Relaxed point defects in CaGa (Pnma)

Each is one defect in a periodic cell, named by the atoms that it adds and removes. Nearby atoms may have rearranged, and its site needn't be the most stable one. Unless it was free, the lattice is the bulk crystal's, which may come from another functional.

One Ca vacancy (Ca23Ga24), relaxed in r2SCAN:
47
Lattice="-8.138 0 6.0164 -16.276 0 0 0 -12.8944 0" pbc="T T T"
Ca -6.632 -11.82 0.697
Ga -12.345 -9.659 0.701
Ga -4.258 -9.67 0.669
Ga -12.412 -5.373 0.687
Ga -4.262 -5.373 0.671
Ga -12.345 -1.087 0.701
Ga -4.258 -1.076 0.669
Ca -14.829 -7.514 0.758
Ca -6.654 -7.511 0.752
Ca -14.829 -3.231 0.758
Ca -6.654 -3.234 0.752
Ca -18.96 -11.82 2.279
Ca -10.803 -11.82 2.29
Ga -16.555 -9.669 2.345
Ga -8.334 -9.642 2.29
Ca -18.911 -7.522 2.261
Ca -10.764 -7.505 2.291
Ga -16.471 -5.373 2.325
Ga -8.337 -5.373 2.321
Ca -18.911 -3.223 2.261
Ca -10.764 -3.241 2.291
Ga -16.555 -1.076 2.345
Ga -8.334 -1.103 2.29
Ga -7.999 -11.82 3.494
Ga -16.152 -11.82 3.641
Ca -13.68 -9.734 3.69
Ga -16.061 -7.529 3.7
Ga -7.936 -7.524 3.722
Ga -16.061 -3.216 3.7
Ga -7.936 -3.221 3.722
Ca -13.68 -1.012 3.69
Ca -5.56 -9.713 3.81
Ca -13.662 -5.373 3.76
Ca -5.52 -5.373 3.76
Ca -5.56 -1.032 3.81
Ga -11.975 -11.82 5.304
Ca -17.709 -9.662 5.3
Ca -9.516 -9.734 5.306
Ga -20.154 -7.522 5.328
Ga -11.996 -7.542 5.301
Ca -17.717 -5.373 5.282
Ca -9.583 -5.373 5.288
Ga -20.154 -3.223 5.328
Ga -11.996 -3.203 5.301
Ca -17.709 -1.083 5.3
Ca -9.516 -1.012 5.306
Ga -20.19 -11.82 5.402

One Ga vacancy (Ca24Ga23), relaxed in r2SCAN:
47
Lattice="-8.138 0 6.0164 -16.276 0 0 0 -12.8944 0" pbc="T T T"
Ga -12.428 -9.678 0.705
Ga -4.283 -9.68 0.68
Ca -14.791 -7.499 0.736
Ca -6.685 -7.54 0.749
Ga -12.395 -5.373 0.702
Ga -4.281 -5.373 0.702
Ca -14.791 -3.247 0.736
Ca -6.685 -3.205 0.749
Ga -12.428 -1.067 0.705
Ga -4.283 -1.065 0.68
Ca -14.839 -11.82 0.768
Ca -6.618 -11.82 0.865
Ca -18.784 -11.82 2.234
Ca -10.744 -11.82 2.252
Ga -8.345 -9.692 2.299
Ga -16.503 -9.599 2.287
Ca -18.932 -7.513 2.27
Ca -10.749 -7.519 2.261
Ga -16.488 -5.373 2.292
Ga -8.347 -5.373 2.333
Ca -18.932 -3.232 2.27
Ca -10.749 -3.226 2.261
Ga -16.503 -1.146 2.287
Ga -8.345 -1.053 2.299
Ga -7.926 -11.82 3.734
Ca -13.648 -9.64 3.735
Ga -16.059 -7.538 3.717
Ga -7.928 -7.528 3.685
Ga -16.059 -3.207 3.717
Ga -7.928 -3.217 3.685
Ca -13.648 -1.105 3.735
Ca -5.51 -9.682 3.774
Ca -13.658 -5.373 3.77
Ca -5.519 -5.373 3.756
Ca -5.51 -1.064 3.774
Ga -20.09 -11.82 5.313
Ga -12.052 -11.82 5.301
Ca -17.766 -9.65 5.258
Ca -9.593 -9.687 5.253
Ga -20.131 -7.521 5.335
Ga -12.001 -7.521 5.322
Ca -17.717 -5.373 5.269
Ca -9.594 -5.373 5.279
Ga -20.131 -3.224 5.335
Ga -12.001 -3.224 5.322
Ca -17.766 -1.095 5.258
Ca -9.593 -1.059 5.253
